Relaxed structures: ZnO/Mg0.3125Cd0.125Zn0.5625O on ZnO(10−10)

Each layer is strained to the substrate's lattice, and an alloy is one quasirandom cell.

Bulk Mg0.3125Cd0.125Zn0.5625O, strained in its (10-10) plane (2 Cd, 5 Mg, 16 O and 9 Zn atoms), relaxed in r2SCAN+rVV10:
32
Lattice="10.428 0 0 0 6.456 0 0 -3.228 5.7692" pbc="T T T"
O 5.941 1.625 0.919
Zn 9.054 1.634 0.94
O 0.579 1.741 0.894
Zn 3.956 1.669 0.936
O 0.578 4.722 0.894
Zn 3.956 4.785 0.937
O 5.941 4.837 0.919
Zn 9.055 4.831 0.938
O 3.467 -0.001 1.802
Cd 1.288 0.003 1.929
Mg 6.515 0.004 1.909
O 8.5 0.004 1.928
Mg 1.269 3.232 1.91
O 3.264 3.227 1.959
Zn 6.476 3.232 1.959
O 8.458 3.232 1.958
O 6.112 -0.003 3.824
Zn 9.055 0 3.845
O 0.68 3.225 3.791
Zn 9.126 3.227 3.823
Cd 3.928 -0.004 3.891
Mg 3.864 3.224 3.852
O 5.845 3.226 3.85
O 0.605 -0.003 3.971
Zn 1.222 -1.645 4.841
Mg 6.539 -1.634 4.801
O 8.493 -1.641 4.813
Zn 1.223 1.637 4.841
Mg 6.538 1.628 4.8
O 8.492 1.64 4.813
O 3.199 -1.742 4.91
O 3.2 1.735 4.91

A superlattice of the two layers (4 Cd, 10 Mg, 64 O and 50 Zn atoms), relaxed in r2SCAN:
128
Lattice="10.428 0 0 0 6.456 0 0 0 22.7222" pbc="T T T"
O 5.88 1.608 0.853
Zn 9.103 1.606 0.904
O 5.88 4.845 0.853
Zn 9.103 4.849 0.904
O 0.645 1.596 0.955
Zn 3.897 1.586 0.954
O 0.645 4.858 0.955
Zn 3.897 4.869 0.954
Zn 1.29 3.227 1.847
Zn 6.489 3.226 1.819
O 8.47 3.227 1.835
Zn 6.484 6.454 1.843
O 3.272 3.228 1.85
Zn 1.296 6.455 1.888
O 3.268 6.455 1.919
O 8.461 6.455 1.852
O 0.659 3.226 3.714
Zn 3.898 3.226 3.72
O 5.876 3.225 3.695
Zn 9.108 3.226 3.704
O 0.649 6.453 3.74
O 5.88 6.453 3.714
Zn 9.103 6.454 3.715
Zn 3.905 6.454 3.767
Zn 1.289 1.615 4.651
O 3.268 1.621 4.671
Zn 6.508 1.617 4.652
O 8.481 1.616 4.657
Zn 1.289 4.836 4.651
O 3.268 4.831 4.671
Zn 6.508 4.834 4.651
O 8.481 4.836 4.657
O 0.656 1.604 6.512
Zn 3.903 1.605 6.532
O 5.88 1.606 6.524
Zn 9.109 1.609 6.528
O 0.657 4.847 6.512
Zn 3.903 4.846 6.532
O 5.88 4.843 6.523
Zn 9.109 4.842 6.528
Zn 1.292 3.225 7.419
O 3.268 3.226 7.444
Zn 6.508 3.225 7.461
O 8.48 3.226 7.463
Zn 1.29 6.453 7.454
O 3.27 6.454 7.476
Zn 6.504 6.453 7.482
O 8.48 6.454 7.475
O 0.664 0 9.322
Zn 9.113 -0.001 9.345
O 0.65 3.228 9.263
Zn 3.899 3.227 9.296
O 5.874 3.227 9.329
Zn 9.11 3.227 9.334
Zn 3.892 6.455 9.348
O 5.872 6.455 9.355
Zn 1.281 1.638 10.226
Zn 1.281 4.818 10.226
O 3.268 1.634 10.258
Zn 6.503 1.625 10.285
O 8.474 1.616 10.281
O 3.268 4.821 10.258
Zn 6.503 4.829 10.285
O 8.474 4.839 10.281
O 0.597 1.762 12.047
O 0.597 4.696 12.047
Zn 3.955 1.694 12.098
Zn 3.955 4.763 12.098
O 5.932 1.627 12.181
Zn 9.068 1.64 12.163
O 5.932 4.832 12.18
Zn 9.068 4.818 12.163
O 3.431 0.001 12.908
Cd 1.252 0.001 13.084
Mg 6.539 0.001 13.106
O 8.522 0.001 13.133
Mg 1.285 3.229 13.096
O 3.266 3.229 13.155
Zn 6.495 3.23 13.187
O 8.473 3.229 13.18
Cd 3.915 0.002 15.004
O 6.105 0.002 15.013
O 0.688 3.23 14.972
Mg 3.872 3.23 15.038
Zn 9.136 3.23 15.043
O 0.615 0.002 15.148
Zn 9.061 0.002 15.055
O 5.846 3.23 15.065
Zn 1.235 1.643 16.025
Mg 6.532 1.629 15.993
O 8.486 1.64 16.011
Zn 1.236 4.816 16.025
Mg 6.533 4.832 15.993
O 8.486 4.82 16.011
O 3.213 1.729 16.079
O 3.214 4.731 16.079
O 0.591 1.505 17.854
Zn 3.952 1.574 17.886
O 5.938 1.616 17.871
Zn 9.062 1.603 17.899
O 5.938 4.846 17.872
Zn 3.952 4.89 17.887
Zn 9.062 4.858 17.899
O 0.591 4.956 17.853
Mg 1.286 0.003 18.846
O 3.46 3.232 18.782
O 3.269 0.004 18.893
Zn 6.477 0.004 18.891
O 8.458 0.002 18.898
Cd 1.279 3.231 18.936
Mg 6.512 3.231 18.856
O 8.5 3.23 18.883
O 0.683 0 20.721
Mg 3.877 0.001 20.772
O 5.851 0.001 20.775
Zn 9.133 0.001 20.754
O 6.126 3.229 20.769
Zn 9.052 3.229 20.797
Cd 3.943 3.228 20.884
O 0.605 3.228 20.996
Mg 6.546 1.585 21.724
O 8.501 1.582 21.748
Mg 6.546 4.873 21.724
O 8.501 4.876 21.748
O 3.204 1.465 21.847
Zn 1.237 1.56 21.809
Zn 1.237 4.897 21.808
O 3.204 4.993 21.847
